Relaxed surfaces of TiCuH (P4/nmm)

Miller indices refer to the conventional cell with roughly a = 3.0 Å, c = 6.7 Å. A slab's termination, or an adsorbate's site, needn't be the most stable one. Unless it was free, the lattice is the bulk crystal's, which may come from another functional.

A (001) slab (4 Cu, 4 H and 4 Ti atoms), relaxed in RPBE:
12
Lattice="3.0318 0 0 0 3.0318 0 0 0 27.3252" pbc="T T F"
Cu 0 1.516 7.338
Ti 1.516 0 8.956
H 0 0 10.164
H 1.516 1.516 10.164
Ti 0 1.516 11.369
Cu 1.516 0 13.006
Cu 0 1.516 14.319
Ti 1.516 0 15.956
H 0 0 17.161
H 1.516 1.516 17.161
Ti 0 1.516 18.369
Cu 1.516 0 19.988

A (001) slab with H added as an adsorbate (16 Cu, 17 H and 16 Ti atoms), relaxed in RPBE with the first 24 atoms held:
49
Lattice="6.0637 0 0 0 6.0637 0 0 0 27.3252" pbc="T T F"
Cu 0 1.516 6.088
Cu 3.032 1.516 6.088
Cu 0 4.548 6.088
Cu 3.032 4.548 6.088
Ti 1.516 0 7.706
Ti 4.548 0 7.706
Ti 1.516 3.032 7.706
Ti 4.548 3.032 7.706
H 0 0 8.914
H 3.032 0 8.914
H 1.516 1.516 8.914
H 4.548 1.516 8.914
H 0 3.032 8.914
H 3.032 3.032 8.914
H 1.516 4.548 8.914
H 4.548 4.548 8.914
Ti 0 1.516 10.119
Ti 3.032 1.516 10.119
Ti 0 4.548 10.119
Ti 3.032 4.548 10.119
Cu 1.516 0 11.756
Cu 4.548 0 11.756
Cu 1.516 3.032 11.756
Cu 4.548 3.032 11.756
Cu 0 1.516 13.07
Cu 3.032 1.518 13.078
Cu 0 4.548 13.07
Cu 3.032 4.546 13.078
Ti 1.498 0 14.714
Ti 4.566 0 14.714
Ti 1.492 3.032 14.719
Ti 4.572 3.032 14.719
H 3.032 0 15.878
H 1.484 1.514 15.922
H 4.579 1.514 15.922
H 3.032 3.032 15.874
H 1.484 4.55 15.922
H 4.579 4.55 15.922
H 0 0 15.95
H 0 3.032 15.971
Ti 3.032 1.53 17.057
Ti 3.032 4.534 17.057
Ti 0 1.483 17.201
Ti 0 4.581 17.201
H 0 0 18.573
Cu 1.611 3.032 18.734
Cu 4.453 3.032 18.734
Cu 1.767 0 18.769
Cu 4.297 0 18.769

A (001) slab with H added as an adsorbate (16 Cu, 17 H and 16 Ti atoms), relaxed in RPBE with the first 24 atoms held:
49
Lattice="6.0637 0 0 0 6.0637 0 0 0 27.3252" pbc="T T F"
Cu 0 1.516 6.088
Cu 3.032 1.516 6.088
Cu 0 4.548 6.088
Cu 3.032 4.548 6.088
Ti 1.516 0 7.706
Ti 4.548 0 7.706
Ti 1.516 3.032 7.706
Ti 4.548 3.032 7.706
H 0 0 8.914
H 3.032 0 8.914
H 1.516 1.516 8.914
H 4.548 1.516 8.914
H 0 3.032 8.914
H 3.032 3.032 8.914
H 1.516 4.548 8.914
H 4.548 4.548 8.914
Ti 0 1.516 10.119
Ti 3.032 1.516 10.119
Ti 0 4.548 10.119
Ti 3.032 4.548 10.119
Cu 1.516 0 11.756
Cu 4.548 0 11.756
Cu 1.516 3.032 11.756
Cu 4.548 3.032 11.756
Cu 0 1.516 13.081
Cu 3.032 1.516 13.067
Cu 0 4.547 13.067
Cu 3.032 4.548 13.073
Ti 1.508 0.008 14.708
Ti 4.556 0.007 14.709
Ti 1.509 3.023 14.709
Ti 4.554 3.026 14.711
H 0.002 0.006 15.938
H 3.032 0.003 15.911
H 1.51 1.514 15.938
H 4.576 1.514 15.928
H 0.002 3.004 15.928
H 3.031 3.046 15.911
H 1.513 4.547 15.911
H 4.533 4.549 15.911
Ti 3.061 1.534 17.09
Ti 6.046 4.519 17.09
Ti 3.019 4.56 17.133
Ti 0.013 1.503 17.235
Cu 1.55 3.059 18.748
Cu 4.521 6.03 18.748
Cu 1.525 6.055 18.74
Cu 4.486 3.094 18.751
H 0.271 1.245 19.125

A (001) slab with H added as an adsorbate (16 Cu, 17 H and 16 Ti atoms), relaxed in RPBE with the first 24 atoms held:
49
Lattice="6.0637 0 0 0 6.0637 0 0 0 27.3252" pbc="T T F"
Cu 0 1.516 6.088
Cu 3.032 1.516 6.088
Cu 0 4.548 6.088
Cu 3.032 4.548 6.088
Ti 1.516 0 7.706
Ti 4.548 0 7.706
Ti 1.516 3.032 7.706
Ti 4.548 3.032 7.706
H 0 0 8.914
H 3.032 0 8.914
H 1.516 1.516 8.914
H 4.548 1.516 8.914
H 0 3.032 8.914
H 3.032 3.032 8.914
H 1.516 4.548 8.914
H 4.548 4.548 8.914
Ti 0 1.516 10.119
Ti 3.032 1.516 10.119
Ti 0 4.548 10.119
Ti 3.032 4.548 10.119
Cu 1.516 0 11.756
Cu 4.548 0 11.756
Cu 1.516 3.032 11.756
Cu 4.548 3.032 11.756
Cu 0 1.516 13.083
Cu 3.032 1.516 13.067
Cu 0 4.548 13.067
Cu 3.032 4.548 13.071
Ti 1.511 0.005 14.71
Ti 4.553 0.005 14.71
Ti 1.511 3.027 14.71
Ti 4.553 3.027 14.71
H 0 0.014 15.927
H 1.502 1.516 15.927
H 4.562 1.516 15.927
H 0 3.018 15.927
H 3.032 3.042 15.92
H 1.526 4.548 15.92
H 4.537 4.548 15.92
H 3.032 6.053 15.92
Ti 3.032 1.516 17.089
Ti 0 4.548 17.089
Ti 0 1.516 17.223
Ti 3.032 4.548 17.155
Cu 1.52 3.036 18.751
Cu 4.544 3.036 18.751
Cu 1.52 6.06 18.751
Cu 4.544 6.06 18.751
H 0 1.516 19.129
